Relaxed structures: amorphous Si82Y18 oxide

A learned potential made each cell by melting and quenching, and set its density. DFT then relaxed only the atoms.

A cell of the glass (O52Si23Y4), relaxed in r2SCAN:
79
Lattice="10.5373 0 0 0 10.5373 0 0 0 10.5373" pbc="T T T"
Si 3.717 2.433 0.23
O 0.646 2.862 0.247
O 2.788 1.217 0.648
Si 8.124 2.945 0.627
O 6.925 8.911 0.721
O 1.305 5.48 0.879
O 3.448 7.099 1.01
O 10.479 0.543 1.277
O 6.955 2.067 1.34
O 4.584 2.95 1.487
O 9.086 3.469 1.874
Si 2.317 6.354 1.878
Y 7.414 7.246 1.966
Y 1.673 0.761 2.368
Si 5.704 2.202 2.375
O 6.551 5.329 2.454
O 1.635 7.571 2.753
O 5.025 0.797 2.961
O 2.834 5.286 2.99
O 2.048 2.676 3.068
Si 9.539 3.741 3.432
O 9.037 7.665 3.362
O 6.093 8.019 3.425
O 0.377 4.619 3.57
O 6.158 3.025 3.683
Si 1.933 4.126 3.684
O 2.976 9.706 3.702
Si 6.752 4.56 3.819
Si 1.744 8.596 3.988
O 0.327 9.473 4.015
Si 4.303 0.108 4.241
O 8.354 4.526 4.161
O 9.819 2.421 4.368
Si 9.411 8.675 4.5
Si 6.464 8.608 4.809
O 7.957 9.448 4.954
O 3.523 1.259 5.079
O 5.365 9.819 5.149
O 6.145 5.118 5.201
O 2.47 3.892 5.264
O 1.918 7.913 5.438
Si 2.608 2.348 5.847
Si 10.099 2.327 5.994
O 9.884 8.138 5.978
O 1.121 1.774 6.088
O 6.537 7.583 6.077
Si 5.918 6.099 6.448
Si 0.798 7.847 6.635
O 9.067 1.372 6.711
O 10.149 3.853 6.674
O 4.356 6.191 6.683
Y 7.405 0.056 7.085
O 0.767 6.25 7.083
O 5.554 1.028 7.306
O 3.397 2.656 7.269
Si 10.371 5.04 7.735
Y 3.022 5.071 7.717
O 6.584 5.413 7.816
O 1.141 8.935 7.763
O 3.06 0.244 8.134
Si 4.225 1.39 8.068
O 9.073 5.591 8.465
O 7.238 9.136 8.571
Si 1.82 9.989 8.842
O 0.911 4.537 8.862
Si 7.573 5.443 9.109
O 2.89 6.597 9.076
O 0.655 0.523 9.282
O 4.635 2.003 9.504
O 4.959 8.18 9.609
Si 6.58 8.375 9.813
O 7.219 6.77 9.976
Si 3.463 7.737 10.025
O 2.441 9.042 10.014
O 8.942 1.932 10.161
O 2.966 3.801 10.162
O 7.616 4.175 10.164
Si 1.404 4.209 10.399
Si 10.46 1.396 10.475

A cell of the glass (O53Si22Y6), relaxed in r2SCAN:
81
Lattice="10.6441 0 0 0 10.6441 0 0 0 10.6441" pbc="T T T"
Si 5.494 9.194 0.035
O 4.647 7.82 0.13
O 0.6 1.81 0.312
O 4.876 3.348 0.346
Si 8.478 8.29 0.297
Si 3.379 3.907 0.581
O 3.454 5.536 0.642
O 8.446 6.708 0.643
O 0.427 4.492 0.702
O 7.079 4.526 1.056
O 0.588 10.01 1.124
O 5.55 9.944 1.476
Si 0.313 0.91 1.579
O 8.911 8.993 1.723
Si 7.897 5.695 1.797
O 3.758 1.161 1.878
O 2.723 3.531 2.046
Si 10.531 8.956 2.171
O 9.543 1.089 2.298
O 0.557 7.501 2.26
O 9.076 4.933 2.637
Y 0.847 5.312 2.621
Si 4.545 10.587 2.652
O 1.35 1.37 2.788
Si 2.83 2.073 2.841
O 7.038 6.518 2.905
Y 7.704 0.288 3.112
O 3.516 9.563 3.281
O 5.619 0.708 3.62
O 0.107 9.64 3.609
O 7.597 2.783 3.72
O 2.607 6.206 3.751
Si 8.85 3.786 3.891
O 10.356 3.245 4.064
O 7.033 8.932 4.103
Si 6.555 7.395 4.186
Y 1.923 8.446 4.249
O 3.3 2.222 4.329
O 4.97 7.244 4.381
Y 0.025 1.018 4.661
Si 3.891 6.039 4.741
Y 5.436 2.686 4.814
O 4.709 4.693 4.795
O 8.627 0.336 5.074
O 8.547 4.809 5.113
O 0.228 7.404 5.251
O 7.306 7.021 5.661
O 1.547 10.204 5.784
O 3.216 6.576 6.167
Y 7.596 9.504 6.177
Si 8.126 5.735 6.324
O 6.123 2.53 6.82
Si 10.51 7.432 6.774
O 5.728 10.029 7.028
O 0.565 1.486 7.067
Si 1.707 0.209 7.24
O 9.373 6.337 7.161
O 7.239 4.881 7.345
O 9.69 8.879 7.274
O 8.682 2.61 7.378
O 3.249 0.556 7.637
Si 2.821 7.242 7.579
O 3.521 8.689 7.631
Si 7.2 3.28 7.697
O 1.193 7.316 7.71
Si 4.401 10.038 7.918
Si 9.97 1.966 8.09
O 1.071 10.002 8.503
O 9.43 0.518 8.717
Si 10.14 9.686 8.672
O 3.352 6.421 8.85
O 10.57 3.151 8.999
O 6.947 3.27 9.323
O 4.858 10.084 9.499
O 5.626 5.567 9.797
O 9.611 8.705 9.846
O 2.406 3.406 10.038
Si 4.27 6.384 10.162
Si 0.798 3.305 10.36
Si 6.166 4.161 10.415
O 7.067 8.835 10.383

A cell of the glass (O52Si23Y4), relaxed in r2SCAN:
79
Lattice="10.5373 0 0 0 10.5373 0 0 0 10.5373" pbc="T T T"
O 5.278 6.852 0.122
O 0.303 8.933 0.096
O 4.111 4.107 0.181
Y 9.921 0.468 0.313
O 7.286 5.165 0.279
Si 0.396 4.81 0.4
O 2.39 7.394 0.487
O 7.724 7.843 0.576
O 7.489 0.014 0.849
O 7.845 2.477 0.836
Si 8.298 4.04 0.835
O 0.021 6.346 0.756
O 5.345 1.781 0.958
Si 0.857 7.714 1.04
Si 4.42 3.091 1.381
Si 6.802 1.399 1.496
O 0.55 1.568 1.576
O 1.167 4.143 1.632
Si 7.46 9.049 1.629
O 3.081 2.431 2.007
Y 4.259 7.848 2.055
Si 1.503 2.66 2.251
O 8.846 4.348 2.317
O 6.124 8.873 2.414
O 8.885 9.21 2.426
O 5.313 3.781 2.574
O 0.709 8.153 2.598
O 6.932 1.303 3.101
O 3.279 9.32 3.139
O 6.951 5.747 3.317
O 4.355 6.143 3.294
O 9.293 6.736 3.396
Si 9.81 8.238 3.365
Si 8.496 5.363 3.518
Si 5.484 5.069 3.567
O 1.275 2.693 3.868
Si 3.588 9.955 4.545
O 5.021 0.196 4.588
Si 6.476 0.839 4.605
O 2.419 0.508 4.903
O 8.979 4.611 4.87
O 9.766 8.822 4.861
O 5.671 4.561 5.104
O 7.615 10.353 5.147
Si 1.961 2.023 5.157
O 6.437 2.099 5.619
O 3.262 2.88 5.649
O 3.659 8.785 5.702
Si 8.869 9.691 5.909
Si 6.208 3.564 6.241
Si 8.8 4.927 6.449
O 9.88 0.223 6.51
O 0.971 2.135 6.469
O 8.197 6.43 6.486
O 5.95 8.003 6.793
O 7.608 3.965 6.983
Si 4.481 8.644 7.095
Si 3.491 3.272 7.196
O 8.363 8.841 7.206
O 10.209 4.716 7.272
Si 7.398 7.542 7.345
Si 0.477 0.902 7.413
O 5.048 3.689 7.399
O 2.537 4.573 7.545
O 4.526 10.218 7.633
O 1.837 10.468 7.555
Si 1.045 5.213 7.998
O 1.138 6.786 8.047
O 3.27 2.036 8.223
O 3.731 7.727 8.207
Si 3.279 0.428 8.388
O 7.211 6.897 8.809
O 10.475 1.097 8.904
Y 1.766 8.647 8.948
O 1.318 4.779 9.593
Y 3.599 5.841 9.636
O 3.003 10.282 9.782
O 9.614 4.028 10.436
Si 6.857 6.682 10.376

A cell of the glass (O53Si22Y6), relaxed in r2SCAN:
81
Lattice="10.6441 0 0 0 10.6441 0 0 0 10.6441" pbc="T T T"
O 9.703 2.073 0.05
O 1.682 0.747 0.125
O 6.517 6.525 0.07
O 4.282 10.503 0.068
Si 2.285 5.829 0.291
O 6.602 9.198 0.266
O 3.655 2.659 0.43
O 1.433 4.512 0.437
O 3.918 5.71 0.574
Si 7.399 7.814 0.555
Si 8.495 3.092 0.684
O 0.215 8.988 0.685
O 7.252 2.228 1.162
Y 1.374 2.519 1.216
O 1.66 6.993 1.186
Y 5.236 1.716 1.743
O 9.17 4.089 1.751
Si 1.117 8.366 1.901
O 7.722 7.577 2.134
O 2.298 9.229 2.504
O 6.321 5.697 2.994
O 5.227 3.309 3.143
O 0.039 8.066 3.114
O 1.695 2.269 3.314
Si 6.553 7.307 3.302
O 5.397 8.33 3.319
Y 8.885 5.429 3.48
O 4.832 0.589 3.576
Si 5.815 4.486 3.985
Y 3.506 8.902 4.233
O 3.186 6.809 4.309
O 7.488 7.082 4.628
O 7.32 4.133 4.717
O 2.355 4.358 4.736
Si 2.111 2.757 4.78
O 10.266 6.245 4.806
Si 10.638 7.837 4.752
Si 4.851 1.229 5.049
O 4.894 5.001 5.204
Si 3.336 5.533 5.196
O 3.504 2.088 5.334
O 6.251 1.955 5.545
O 1.301 8.389 5.54
O 9.345 8.625 5.451
O 0.94 2.525 5.905
Si 7.423 2.99 5.93
O 8.96 2.502 5.954
Si 7.977 7.921 5.983
O 4.733 10.583 6.042
O 6.78 8.96 6.313
O 4.122 8.304 6.721
O 2.973 5.809 6.824
Si 10.328 2.799 6.875
Si 5.319 9.352 6.931
O 8.201 6.886 7.18
O 7.122 3.632 7.407
O 10.201 4.265 7.536
Y 2.059 8.036 7.592
O 10.382 1.683 8.087
Si 3.402 5.32 8.3
O 5.601 9.752 8.489
O 3.246 3.768 8.573
Y 9.318 5.876 8.569
O 3.425 1.293 8.804
O 4.901 5.763 8.765
O 0.039 7.77 8.8
O 7.891 1.529 8.885
Si 7.109 2.953 8.886
O 2.395 9.547 8.97
O 2.351 6.191 9.249
Si 9.443 1.171 9.295
O 5.598 2.767 9.374
Si 3.973 2.64 9.484
O 9.558 10.213 9.474
Si 2.81 0.171 9.826
O 8.011 3.935 9.897
Si 10.082 8.748 9.952
Si 5.238 9.39 10.014
O 4.466 7.979 10.078
Si 4.968 6.46 10.238
O 8.764 7.752 10.334

A cell of the glass (O52Si23Y4), relaxed in r2SCAN:
79
Lattice="10.5373 0 0 0 10.5373 0 0 0 10.5373" pbc="T T T"
Si 3.693 9.39 0.005
O 6.783 0.92 0.238
Y 2.729 4.717 0.178
O 0.9 6.268 0.176
O 2.168 2.7 0.291
O 0.429 8.841 0.273
O 0.275 0.902 0.37
Si 9.964 10.08 0.434
O 2.901 8.044 0.537
O 6.762 4.972 0.797
Si 1.362 7.712 0.903
O 4.835 9.832 1.058
O 9.074 6.146 1.159
Si 5.798 0.544 1.466
O 9.09 9.759 1.729
O 4.946 1.842 1.887
Si 7.961 5.197 1.852
O 3.577 4.189 1.992
O 8.631 3.788 2.3
O 1.27 7.519 2.495
O 6.752 0.054 2.685
Si 3.915 2.821 2.709
Si 8.325 10.418 2.989
O 2.637 1.883 3.145
O 7.322 5.917 3.137
O 9.099 1.291 3.175
O 2.13 9.79 3.502
Si 8.693 2.793 3.578
Si 1.63 8.285 3.891
O 4.683 3.33 4.077
Si 2.454 0.693 4.237
O 7.199 2.622 4.178
O 8.48 9.414 4.231
Si 6.878 6.27 4.633
O 5.543 7.17 4.649
O 9.641 3.402 4.721
O 2.854 7.566 4.656
O 0.226 8.217 4.751
Si 6.022 3.358 4.93
O 3.951 0.706 4.979
Si 9.18 8.342 5.217
O 8.17 7.032 5.308
O 1.349 0.868 5.356
O 6.477 4.857 5.417
Si 4.184 7.323 5.569
Si 4.283 1.488 6.341
O 5.594 2.536 6.313
Si 9.768 2.977 6.293
O 4.004 6.013 6.46
O 4.521 8.595 6.52
O 9.492 1.465 6.642
O 9.26 8.903 6.719
O 3.197 2.647 6.759
O 0.704 3.488 6.766
Y 0.377 10.438 6.969
O 8.731 3.923 7.139
O 2.187 9.41 7.531
O 4.345 0.472 7.558
Y 4.564 4.449 7.623
Si 1.876 2.973 7.698
Si 3.765 9.47 7.664
O 6.955 10.437 8.293
Y 7.83 8.431 8.416
O 1.413 1.628 8.558
O 2.525 4.163 8.551
Si 8.34 3.795 8.689
O 6.835 4.476 8.767
O 4.312 8.973 9.119
O 8.241 2.256 9.169
O 9.437 7.23 9.214
Si 7.645 0.766 9.409
O 6.616 7.015 9.496
O 9.434 4.589 9.629
O 4.648 5.223 9.72
O 8.937 10.205 9.7
Si 6.221 5.549 9.921
Si 1.678 1.354 10.217
Si 9.787 6.085 10.224
O 2.684 0.098 10.345

A cell of the glass (O53Si22Y6), relaxed in r2SCAN:
81
Lattice="10.6441 0 0 0 10.6441 0 0 0 10.6441" pbc="T T T"
O 3.951 5.643 0.013
O 7.828 2.169 0.142
O 5.064 7.974 0.093
Si 0.028 10.577 0.329
Y 3.474 9.36 0.469
O 9.74 6.813 0.594
O 9.518 9.453 0.561
Si 9.24 2.519 0.926
Si 2.603 5.515 0.881
O 6.48 5.783 0.854
O 1.413 10.316 1.107
O 10.073 1.189 1.24
Y 8.448 5.324 1.286
O 2.153 7.019 1.314
Y 5.536 1.634 1.435
Si 9.508 8.113 1.474
O 2.964 4.563 2.108
O 9.081 3.396 2.232
O 8.152 7.875 2.419
O 4.402 0.046 2.476
O 0.116 8.335 2.521
Si 1.308 7.229 2.75
O 1.206 2.663 2.862
O 6.947 1.661 3.011
O 3.868 2.434 3.091
Si 2.567 3.431 3.197
O 0.777 5.807 3.17
Y 0.816 0.501 3.292
O 8.78 5.622 3.431
O 2.378 8.034 3.719
Si 4.013 0.878 3.823
Si 8.036 6.983 3.827
Y 10.301 4.155 4.129
O 6.573 6.451 4.298
O 2.596 0.467 4.394
Si 6.59 2.039 4.526
O 6.331 3.68 4.537
O 10.079 1.461 4.648
O 2.216 4.052 4.688
O 5.209 1.201 4.889
O 4.331 5.453 4.887
O 8.667 7.867 5.001
Si 5.911 5.161 5.051
O 0.523 8.851 5.194
Si 1.982 8.094 5.323
O 7.71 1.665 5.667
Si 2.927 5.197 5.662
O 1.984 6.523 5.721
Si 9.196 1.04 5.93
Si 9.741 8.599 5.949
O 9.836 5.073 6.064
O 9.141 10.071 6.237
O 2.815 8.89 6.427
O 6.271 5.141 6.625
O 3.125 4.686 7.137
O 10.132 7.581 7.15
O 9.944 1.653 7.255
Si 9.75 5.99 7.362
O 1.735 0.449 7.477
Si 2.843 9.868 7.743
O 4.407 10.368 7.76
O 8.256 6.184 8.021
Si 6.934 5.305 8.063
Si 0.581 1.313 8.194
O 3.839 2.072 8.566
O 0.003 5.308 8.562
O 6.416 1.376 8.655
O 7.411 3.862 8.676
Si 4.846 0.865 8.817
O 1.058 2.801 8.77
Y 3.759 4.055 8.982
O 5.729 5.898 8.987
O 2.55 9.219 9.174
O 0.039 0.457 9.466
Si 0.445 4.113 9.51
Si 6.811 2.66 9.558
O 4.746 0.357 10.381
O 5.52 3.162 10.392
O 1.726 4.664 10.407
O 9.893 3.64 10.514
Si 5.413 6.455 10.542
